Relaxed structures from a DFT study of C on Si's site at the perfect 60° dislocation in Si (Fd-3m)

They can include metastable forms and reference structures, such as a clean host or a free molecule. Learned potentials proposed many of the starting structures, and made any amorphous part.

The defect in the dipole's cell (CSi575), relaxed in r2SCAN:
576
Lattice="18.2425 -18.9558 -1.0481 21.6862 18.9558 0.6063 0 0 15.3992" pbc="T T T"
Si 23.829 -0.395 -0.181
Si 25.97 0.445 -0.191
Si 17.622 -2.77 -0.061
Si 19.811 -16.202 0.009
Si 22.1 -15.405 0.022
Si 22.262 -5.922 0.049
Si 15.472 -3.612 0.007
Si 22.109 -3.556 -0.033
Si 24.317 -2.732 -0.015
Si 15.482 -15.431 0.062
Si 15.638 -13.081 0.133
Si 22.271 -13.036 0.071
Si 17.843 -12.25 0.087
Si 24.546 -12.271 0.111
Si 17.89 -9.891 0.106
Si 24.594 -9.875 0.108
Si 20.101 -9.086 0.081
Si 13.483 -6.866 0.146
Si 20.05 -6.722 0.051
Si 26.844 -6.644 0.121
Si 15.627 -5.97 0.087
Si 29.099 -3.296 0.137
Si 11.299 -3.183 0.142
Si 13.505 -9.195 0.176
Si 26.85 -9.072 0.167
Si 29.097 -5.752 0.185
Si 11.296 -9.945 0.34
Si 31.539 -2.626 0.342
Si 10.893 -0.934 0.331
Si 32.228 -0.316 0.443
Si 9.129 -6.147 0.481
Si 38.792 -0.426 0.511
Si 34.502 0.406 0.515
Si 6.918 -6.797 0.602
Si 9.144 -3.861 0.587
Si 34.95 2.743 0.73
Si 4.993 -2.755 0.755
C 30.782 3.842 0.937
Si 32.96 6.688 0.878
Si 5.434 -0.418 0.968
Si 7.709 0.306 1.038
Si 1.142 0.41 0.973
Si 30.807 5.775 0.984
Si 29.057 0.964 1.134
Si 8.397 2.617 1.133
Si 28.603 9.851 1.138
Si 28.95 3.27 1.242
Si 10.842 3.289 1.341
Si 10.841 5.744 1.296
Si 26.446 6.814 1.333
Si 13.088 9.063 1.314
Si 26.401 9.131 1.304
Si 24.304 13.065 1.346
Si 17.679 5.913 1.432
Si 24.303 5.936 1.393
Si 13.095 6.636 1.359
Si 19.891 6.709 1.43
Si 19.838 9.073 1.399
Si 15.343 9.867 1.373
Si 22.05 9.876 1.374
Si 22.097 12.236 1.393
Si 15.389 12.263 1.371
Si 17.665 13.023 1.411
Si 24.458 15.416 1.416
Si 15.627 2.724 1.495
Si 22.321 2.749 1.541
Si 17.836 3.547 1.514
Si 24.472 3.584 1.476
Si 17.832 15.391 1.461
Si 20.118 16.187 1.474
Si 13.976 -0.461 1.674
Si 20.541 -0.412 1.727
Si 16.115 0.386 1.663
Si 22.718 0.407 1.734
Si 27.196 -0.25 1.758
Si 18.747 -15.4 1.948
Si 18.757 -3.569 1.88
Si 25.555 -3.477 1.941
Si 14.375 -2.814 1.926
Si 20.941 -2.76 1.869
Si 16.507 -16.237 1.969
Si 18.927 -13.039 2.002
Si 21.167 -12.238 1.997
Si 21.221 -9.869 2.006
Si 16.792 -9.098 2.034
Si 23.46 -9.075 2.023
Si 16.737 -6.746 2.011
Si 23.426 -6.692 1.985
Si 18.921 -5.929 1.967
Si 25.661 -5.868 2.022
Si 12.364 -3.915 2.045
Si 27.8 -2.574 1.994
Si 14.58 -12.258 2.064
Si 14.609 -9.926 2.094
Si 27.974 -9.919 2.111
Si 30.229 -6.614 2.135
Si 12.432 -6.199 2.121
Si 32.518 -5.87 2.244
Si 31.172 0.763 2.231
Si 10.233 -9.178 2.3
Si 32.638 -3.481 2.278
Si 34.987 -2.757 2.345
Si 10.228 -6.876 2.363
Si 35.497 -0.427 2.434
Si 5.869 -5.975 2.549
Si 8.125 -2.956 2.547
Si 37.766 0.38 2.454
Si 31.638 3.067 2.484
Si 5.94 -3.647 2.648
Si 33.893 3.639 2.625
Si 10.846 -0.904 2.777
Si 34.062 5.956 2.769
Si 2.186 -0.4 2.898
Si 4.476 0.4 2.937
Si 29.746 6.743 2.917
Si 8.568 -0.674 2.959
Si 4.947 2.738 2.995
Si 29.715 9.063 3.001
Si 7.295 3.462 3.061
Si 7.418 5.855 3.093
Si 27.565 6.036 3.233
Si 9.708 6.599 3.197
Si 11.963 9.906 3.22
Si 25.312 9.933 3.222
Si 12.15 2.623 3.322
Si 27.758 3.716 3.271
Si 14.287 5.878 3.305
Si 16.522 6.694 3.344
Si 23.195 6.727 3.315
Si 16.482 9.075 3.308
Si 23.139 9.081 3.292
Si 18.722 9.861 3.324
Si 18.773 12.23 3.334
Si 25.346 12.258 3.257
Si 21.015 13.028 3.329
Si 25.64 2.811 3.377
Si 14.399 3.494 3.384
Si 21.185 3.559 3.445
Si 21.011 5.917 3.361
Si 21.189 15.389 3.388
Si 23.433 16.218 3.37
Si 12.69 0.302 3.502
Si 19.001 2.75 3.462
Si 17.224 -0.424 3.631
Si 19.387 0.402 3.623
Si 23.931 -0.383 3.681
Si 26.097 0.498 3.687
Si 22.114 -3.55 3.814
Si 17.636 -2.767 3.795
Si 24.33 -2.731 3.836
Si 19.811 -16.199 3.861
Si 15.413 -15.431 3.88
Si 22.096 -15.399 3.873
Si 22.269 -13.032 3.921
Si 17.834 -12.255 3.934
Si 20.098 -9.086 3.928
Si 20.051 -6.72 3.896
Si 15.64 -5.959 3.941
Si 22.264 -5.919 3.896
Si 15.489 -3.604 3.852
Si 11.221 -3.006 3.855
Si 15.621 -13.08 3.97
Si 24.543 -12.267 3.959
Si 17.884 -9.893 3.953
Si 24.593 -9.872 3.956
Si 26.849 -9.071 4.015
Si 13.512 -6.876 4.049
Si 26.842 -6.643 3.969
Si 29.092 -5.75 4.028
Si 29.084 -3.294 3.975
Si 13.541 -9.186 4.053
Si 11.336 -9.911 4.195
Si 31.501 -2.6 4.172
Si 32.051 -0.25 4.194
Si 9.138 -6.108 4.315
Si 34.394 0.416 4.319
Si 6.932 -6.791 4.43
Si 9.136 -3.808 4.409
Si 38.8 -0.431 4.367
Si 34.85 2.745 4.533
Si 5.017 -2.756 4.621
Si 30.809 3.78 4.671
Si 33.008 6.737 4.732
Si 1.128 0.416 4.818
Si 5.533 -0.429 4.859
Si 30.794 6.073 4.852
Si 7.878 0.285 4.976
Si 8.429 2.623 4.995
Si 28.617 9.848 4.958
Si 26.433 6.85 5.119
Si 26.402 9.159 5.118
Si 10.857 3.297 5.201
Si 10.848 5.748 5.15
Si 24.305 5.941 5.233
Si 13.099 6.638 5.211
Si 13.089 9.065 5.166
Si 15.344 9.867 5.226
Si 22.051 9.877 5.225
Si 22.099 12.238 5.246
Si 15.391 12.262 5.224
Si 24.31 13.061 5.208
Si 15.617 2.726 5.343
Si 28.73 2.992 5.29
Si 24.498 3.591 5.298
Si 17.676 5.911 5.284
Si 19.89 6.708 5.282
Si 19.838 9.073 5.251
Si 17.666 13.019 5.262
Si 17.832 15.386 5.312
Si 24.473 15.416 5.281
Si 20.116 16.184 5.323
Si 22.339 2.759 5.368
Si 17.832 3.543 5.365
Si 13.845 -0.504 5.498
Si 16.012 0.377 5.498
Si 22.72 0.413 5.548
Si 20.556 -0.41 5.557
Si 18.764 -3.57 5.733
Si 20.947 -2.758 5.718
Si 27.253 -0.313 5.677
Si 16.464 -16.229 5.798
Si 18.719 -15.403 5.787
Si 21.159 -12.244 5.847
Si 23.416 -6.704 5.836
Si 18.931 -5.929 5.818
Si 12.293 -3.741 5.809
Si 25.543 -3.503 5.795
Si 14.379 -2.813 5.763
Si 18.916 -13.044 5.851
Si 14.588 -12.276 5.922
Si 21.213 -9.874 5.856
Si 16.799 -9.096 5.887
Si 23.453 -9.085 5.872
Si 16.747 -6.742 5.862
Si 12.388 -6.066 5.938
Si 25.651 -5.887 5.874
Si 27.79 -2.632 5.857
Si 14.628 -9.95 5.955
Si 27.975 -9.913 5.96
Si 30.228 -6.603 5.982
Si 10.241 -9.149 6.143
Si 32.513 -5.848 6.084
Si 32.631 -3.449 6.115
Si 10.222 -6.847 6.204
Si 34.982 -2.746 6.187
Si 35.448 -0.41 6.246
Si 31.37 0.667 6.229
Si 37.737 0.386 6.283
Si 5.891 -5.979 6.395
Si 8.189 -2.958 6.418
Si 29.094 0.897 6.397
Si 5.988 -3.646 6.506
Si 33.986 3.627 6.535
Si 31.8 2.953 6.587
Si 34.068 5.952 6.628
Si 2.163 -0.395 6.73
Si 4.435 0.408 6.75
Si 4.941 2.742 6.84
Si 29.71 6.84 6.807
Si 8.77 -0.732 6.915
Si 7.292 3.477 6.903
Si 7.416 5.865 6.939
Si 29.704 9.139 6.871
Si 27.504 6.174 7.05
Si 9.707 6.607 7.046
Si 27.585 3.893 7.108
Si 23.148 9.082 7.14
Si 11.963 9.914 7.069
Si 25.333 9.906 7.077
Si 25.367 12.242 7.109
Si 12.156 2.593 7.182
Si 25.573 2.797 7.245
Si 14.399 3.485 7.239
Si 14.285 5.871 7.158
Si 21.021 5.915 7.21
Si 16.519 6.692 7.196
Si 23.205 6.728 7.163
Si 16.48 9.075 7.16
Si 18.72 9.86 7.176
Si 18.77 12.229 7.187
Si 21.01 13.026 7.181
Si 21.18 15.387 7.239
Si 23.418 16.223 7.214
Si 19.013 2.75 7.305
Si 21.203 3.556 7.288
Si 17.224 -0.418 7.446
Si 12.754 0.277 7.427
Si 23.827 -0.399 7.515
Si 19.401 0.401 7.453
Si 25.965 0.448 7.503
Si 17.629 -2.761 7.638
Si 19.787 -16.2 7.71
Si 22.085 -15.406 7.722
Si 20.049 -6.723 7.75
Si 22.26 -5.925 7.748
Si 15.48 -3.597 7.706
Si 22.108 -3.559 7.665
Si 24.317 -2.736 7.684
Si 15.461 -15.433 7.767
Si 15.627 -13.082 7.834
Si 22.266 -13.037 7.77
Si 17.835 -12.252 7.788
Si 24.543 -12.273 7.811
Si 17.887 -9.892 7.806
Si 24.591 -9.876 7.808
Si 20.099 -9.087 7.781
Si 13.501 -6.834 7.844
Si 26.843 -6.646 7.821
Si 15.642 -5.951 7.786
Si 29.094 -3.297 7.839
Si 11.3 -3.182 7.842
Si 13.54 -9.152 7.874
Si 26.848 -9.073 7.866
Si 29.095 -5.752 7.885
Si 11.341 -9.882 8.04
Si 10.893 -0.933 8.031
Si 31.532 -2.616 8.053
Si 9.13 -6.147 8.18
Si 38.78 -0.42 8.212
Si 32.219 -0.306 8.16
Si 34.495 0.402 8.22
Si 6.916 -6.792 8.301
Si 9.146 -3.862 8.286
Si 34.927 2.735 8.433
Si 4.998 -2.767 8.455
Si 30.799 3.842 8.601
Si 33.024 6.769 8.579
Si 5.436 -0.426 8.668
Si 7.709 0.303 8.737
Si 1.133 0.41 8.673
Si 30.81 6.125 8.694
Si 29.047 0.923 8.849
Si 8.398 2.616 8.832
Si 28.601 9.86 8.837
Si 28.641 3.171 9.02
Si 10.843 3.29 9.041
Si 10.842 5.745 8.995
Si 26.438 6.818 9.026
Si 13.088 9.067 9.013
Si 26.4 9.135 9.001
Si 24.307 13.064 9.044
Si 17.682 5.914 9.131
Si 24.298 5.935 9.091
Si 13.096 6.638 9.059
Si 19.894 6.708 9.129
Si 19.841 9.073 9.098
Si 15.341 9.877 9.073
Si 22.054 9.874 9.073
Si 22.1 12.234 9.092
Si 15.384 12.279 9.072
Si 17.663 13.03 9.112
Si 24.46 15.414 9.114
Si 15.636 2.727 9.195
Si 22.319 2.749 9.238
Si 17.849 3.548 9.214
Si 24.468 3.584 9.168
Si 17.824 15.399 9.163
Si 20.112 16.192 9.174
Si 13.978 -0.458 9.375
Si 20.542 -0.412 9.426
Si 16.118 0.388 9.363
Si 22.719 0.406 9.432
Si 27.187 -0.289 9.45
Si 18.758 -3.568 9.58
Si 25.545 -3.495 9.642
Si 14.378 -2.809 9.626
Si 20.942 -2.76 9.568
Si 16.474 -16.234 9.688
Si 18.724 -15.401 9.655
Si 18.919 -13.042 9.703
Si 21.161 -12.242 9.697
Si 21.216 -9.873 9.706
Si 16.794 -9.099 9.736
Si 23.455 -9.082 9.722
Si 16.738 -6.746 9.712
Si 23.419 -6.701 9.685
Si 18.922 -5.929 9.667
Si 25.654 -5.881 9.722
Si 12.366 -3.91 9.746
Si 27.785 -2.602 9.7
Si 14.57 -12.263 9.769
Si 14.61 -9.927 9.795
Si 27.974 -9.919 9.81
Si 30.229 -6.612 9.836
Si 12.437 -6.192 9.822
Si 10.238 -9.167 10.004
Si 32.514 -5.857 9.951
Si 32.628 -3.46 9.997
Si 31.161 0.731 9.99
Si 10.232 -6.868 10.066
Si 34.981 -2.75 10.052
Si 35.485 -0.419 10.147
Si 8.127 -2.958 10.247
Si 37.755 0.383 10.16
Si 5.875 -5.988 10.261
Si 5.944 -3.657 10.353
Si 33.942 3.618 10.382
Si 10.847 -0.903 10.477
Si 31.742 2.949 10.51
Si 34.049 5.946 10.479
Si 2.185 -0.401 10.595
Si 4.476 0.397 10.633
Si 8.568 -0.675 10.659
Si 4.943 2.737 10.69
Si 29.717 6.824 10.666
Si 29.7 9.123 10.735
Si 7.293 3.462 10.757
Si 7.418 5.854 10.791
Si 27.549 6.055 10.932
Si 9.708 6.599 10.896
Si 11.963 9.908 10.92
Si 25.313 9.935 10.921
Si 12.153 2.624 11.021
Si 27.648 3.732 11.049
Si 14.289 5.878 11.004
Si 16.523 6.695 11.042
Si 23.196 6.724 11.017
Si 16.483 9.078 11.005
Si 23.142 9.079 10.994
Si 18.723 9.861 11.022
Si 18.773 12.231 11.032
Si 25.347 12.259 10.956
Si 21.016 13.028 11.027
Si 25.567 2.799 11.114
Si 14.402 3.494 11.082
Si 21.013 5.916 11.062
Si 21.189 15.39 11.085
Si 23.434 16.217 11.068
Si 12.691 0.303 11.203
Si 19.012 2.75 11.166
Si 21.201 3.559 11.154
Si 17.226 -0.423 11.331
Si 19.39 0.401 11.323
Si 23.927 -0.39 11.38
Si 26.094 0.489 11.378
Si 22.109 -3.554 11.514
Si 17.637 -2.767 11.496
Si 24.325 -2.738 11.537
Si 19.813 -16.199 11.557
Si 15.406 -15.432 11.631
Si 22.098 -15.399 11.568
Si 22.269 -13.032 11.618
Si 17.832 -12.256 11.636
Si 20.096 -9.088 11.63
Si 20.048 -6.722 11.597
Si 15.64 -5.959 11.642
Si 22.262 -5.923 11.597
Si 15.49 -3.603 11.552
Si 11.222 -3.005 11.557
Si 15.619 -13.081 11.676
Si 24.543 -12.268 11.657
Si 17.883 -9.895 11.656
Si 24.592 -9.874 11.655
Si 26.848 -9.073 11.715
Si 13.512 -6.876 11.749
Si 26.84 -6.647 11.67
Si 29.09 -5.755 11.731
Si 29.081 -3.302 11.683
Si 13.542 -9.187 11.754
Si 11.337 -9.911 11.896
Si 31.496 -2.593 11.915
Si 9.138 -6.106 12.02
Si 32.038 -0.232 11.965
Si 34.385 0.421 12.039
Si 9.137 -3.807 12.111
Si 38.802 -0.431 12.065
Si 6.934 -6.795 12.157
Si 5.017 -2.757 12.321
Si 34.838 2.747 12.313
Si 33.008 6.737 12.444
Si 1.131 0.415 12.515
Si 5.534 -0.429 12.557
Si 30.804 3.79 12.579
Si 30.79 6.083 12.559
Si 7.878 0.285 12.675
Si 8.429 2.623 12.692
Si 28.619 9.842 12.708
Si 10.848 5.749 12.849
Si 26.423 6.865 12.819
Si 26.397 9.17 12.824
Si 10.857 3.297 12.898
Si 24.303 5.94 12.94
Si 13.099 6.638 12.909
Si 13.089 9.064 12.864
Si 19.838 9.072 12.95
Si 15.345 9.865 12.923
Si 22.051 9.876 12.924
Si 22.099 12.237 12.944
Si 15.392 12.259 12.922
Si 24.31 13.061 12.907
Si 15.617 2.724 13.042
Si 28.701 2.986 13.004
Si 17.676 5.91 12.983
Si 19.89 6.706 12.983
Si 17.667 13.019 12.961
Si 17.834 15.385 13.011
Si 24.473 15.415 12.979
Si 20.118 16.184 13.021
Si 22.34 2.758 13.097
Si 17.833 3.541 13.065
Si 24.499 3.589 13.051
Si 13.845 -0.506 13.198
Si 16.011 0.374 13.198
Si 20.557 -0.411 13.258
Si 22.722 0.411 13.251
Si 18.763 -3.572 13.434
Si 20.946 -2.759 13.419
Si 27.241 -0.329 13.372
Si 16.498 -16.234 13.51
Si 18.742 -15.404 13.491
Si 21.163 -12.244 13.547
Si 23.415 -6.706 13.536
Si 18.929 -5.931 13.519
Si 12.292 -3.746 13.511
Si 25.537 -3.509 13.496
Si 14.378 -2.816 13.464
Si 18.922 -13.044 13.55
Si 14.592 -12.276 13.625
Si 21.215 -9.875 13.556
Si 16.796 -9.098 13.589
Si 23.454 -9.086 13.572
Si 16.745 -6.744 13.563
Si 12.385 -6.073 13.64
Si 25.649 -5.891 13.575
Si 27.783 -2.642 13.558
Si 14.624 -9.954 13.658
Si 27.975 -9.914 13.66
Si 30.229 -6.608 13.683
Si 10.239 -9.156 13.845
Si 32.518 -5.864 13.787
Si 32.641 -3.472 13.822
Si 10.22 -6.852 13.907
Si 34.988 -2.751 13.888
Si 35.46 -0.414 13.949
Si 37.748 0.383 13.985
Si 31.355 0.779 14.002
Si 5.887 -5.971 14.106
Si 8.187 -2.956 14.119
Si 29.07 0.887 14.093
Si 5.985 -3.639 14.211
Si 33.889 3.638 14.307
Si 34.072 5.952 14.34
Si 2.166 -0.396 14.427
Si 4.437 0.411 14.446
Si 4.945 2.744 14.535
Si 8.768 -0.731 14.615
Si 31.649 3.105 14.641
Si 7.295 3.478 14.6
Si 7.417 5.865 14.637
Si 29.738 6.76 14.56
Si 29.725 9.08 14.609
Si 27.501 6.188 14.743
Si 9.707 6.606 14.745
Si 27.644 3.917 14.847
Si 23.144 9.083 14.843
Si 11.963 9.911 14.769
Si 25.328 9.908 14.784
Si 25.364 12.244 14.813
Si 12.153 2.592 14.88
Si 14.396 3.484 14.937
Si 14.284 5.87 14.857
Si 21.019 5.914 14.912
Si 16.518 6.689 14.894
Si 23.204 6.729 14.868
Si 16.48 9.071 14.857
Si 18.719 9.858 14.874
Si 18.771 12.226 14.884
Si 21.01 13.025 14.878
Si 21.182 15.385 14.936
Si 23.419 16.222 14.912
Si 19.003 2.746 15.01
Si 25.627 2.801 14.991
Si 21.191 3.554 15
Si 17.22 -0.425 15.146
Si 12.753 0.277 15.126
Si 19.397 0.397 15.153
